Relaxed crystal structures

Ni2HfGa (Fm-3m), relaxed in r2SCAN:
{"group": "Fm-3m", "cell": {"a": 6.024}, "sites": [["Hf", "4a", 0, 0, 0], ["Ga", "4b", 0.5, 0.5, 0.5], ["Ni", "8c", 0.25, 0.25, 0.25]]}

GaAl3Sb4 (I-42m), relaxed in r2SCAN:
{"group": "I-42m", "cell": {"a": 6.174, "c": 12.302}, "sites": [["Ga", "2a", 0, 0, 0], ["Al", "2b", 0, 0, 0.5], ["Al", "4d", 0, 0.5, 0.25], ["Sb", "8i", 0.249, 0.249, 0.1248]]}

Ga4Al12As15Te (I-43m), relaxed in r2SCAN:
{"group": "I-43m", "cell": {"a": 11.412}, "sites": [["Te", "2a", 0, 0, 0], ["As", "6b", 0, 0.5, 0.5], ["As", "24g", 0.2524, 0.2524, -0.0013], ["Ga", "8c", 0.137, 0.137, 0.137], ["Al", "24g", 0.376, 0.376, 0.1249]]}

GaAl2Ge2As3 (R3m), relaxed in r2SCAN:
{"group": "R3m", "cell": {"a": 4.014, "c": 39.399}, "sites": [["Ge", "3a", 0, 0, 0], ["Ga", "3a", 0, 0, 0.2502], ["Al", "3a", 0, 0, 0.5], ["Al", "3a", 0, 0, 0.7501], ["As", "3a", 0, 0, 0.0627], ["Ge", "3a", 0, 0, 0.3127], ["As", "3a", 0, 0, 0.5621], ["As", "3a", 0, 0, 0.8123]]}

GaAl3Ge2SbAs3 (R3m), relaxed in r2SCAN:
{"group": "R3m", "cell": {"a": 4.083, "c": 50.311}, "sites": [["Ge", "3a", 0, 0, 0], ["As", "3a", 0, 0, 0.0493], ["Ga", "3a", 0, 0, 0.2031], ["As", "3a", 0, 0, 0.2519], ["Al", "3a", 0, 0, 0.3981], ["Sb", "3a", 0, 0, 0.4509], ["Al", "3a", 0, 0, 0.601], ["Ge", "3a", 0, 0, 0.6508], ["Al", "3a", 0, 0, 0.8052], ["As", "3a", 0, 0, 0.8538]]}

Ga3Al5Ge6SiAs9 (Cm), relaxed in r2SCAN:
{"group": "Cm", "cell": {"a": 6.94, "b": 12.013, "c": 13.344, "beta": 99.95}, "sites": [["Ge", "2a", 0, 0, 0], ["Ge", "4b", -0.0004, 0.3328, 0.0001], ["As", "2a", 0.0622, 0, 0.1897], ["As", "4b", 0.0647, 0.3324, 0.1896], ["Al", "2a", 0.7481, 0, 0.2501], ["Al", "4b", 0.752, 0.3347, 0.2503], ["As", "2a", 0.8069, 0, 0.4381], ["As", "4b", 0.8157, 0.3361, 0.4382], ["Si", "2a", 0.4999, 0, 0.5008], ["Al", "4b", 0.5014, 0.3335, 0.5034], ["As", "2a", 0.5609, 0, 0.6833], ["As", "4b", 0.5626, 0.3334, 0.6877], ["Ga", "2a", 0.2496, 0, 0.752], ["Ga", "4b", 0.2512, 0.3328, 0.7516], ["Ge", "2a", 0.3144, 0, 0.9391], ["Ge", "4b", 0.3117, 0.3341, 0.9384]]}

GaAl2GeSiAs3 (R3m), relaxed in r2SCAN:
{"group": "R3m", "cell": {"a": 3.989, "c": 78.3}, "sites": [["Si", "3a", 0, 0, 0], ["Ge", "3a", 0, 0, 0.0308], ["Al", "3a", 0, 0, 0.124], ["As", "3a", 0, 0, 0.1552], ["Ga", "3a", 0, 0, 0.25], ["As", "3a", 0, 0, 0.2811], ["Si", "3a", 0, 0, 0.374], ["As", "3a", 0, 0, 0.4046], ["Al", "3a", 0, 0, 0.4993], ["As", "3a", 0, 0, 0.5305], ["Ga", "3a", 0, 0, 0.6252], ["Ge", "3a", 0, 0, 0.6567], ["Al", "3a", 0, 0, 0.7486], ["As", "3a", 0, 0, 0.7798], ["Al", "3a", 0, 0, 0.8746], ["As", "3a", 0, 0, 0.9058]]}

GaAl2GeSiAs3 (R3m), relaxed in r2SCAN:
{"group": "R3m", "cell": {"a": 3.991, "c": 39.229}, "sites": [["Ge", "3a", 0, 0, 0], ["Ga", "3a", 0, 0, 0.2521], ["Al", "3a", 0, 0, 0.5014], ["Al", "3a", 0, 0, 0.7508], ["As", "3a", 0, 0, 0.063], ["Si", "3a", 0, 0, 0.3139], ["As", "3a", 0, 0, 0.5636], ["As", "3a", 0, 0, 0.8132]]}
